Relaxed structures: CuSn with Au on 5 of 10 Cu sites

The cell and atoms relaxed within their starting symmetry. The learned potential PET-MAD chose the sites of any additives.

The crystal (AuCuSn2), relaxed in r2SCAN:
{"group": "P-3m1", "cell": {"a": 4.252, "c": 5.276}, "sites": [["Au", "1a", 0, 0, 0], ["Cu", "1b", 0, 0, 0.5], ["Sn", "2d", "1/3", "2/3", 0.273]]}
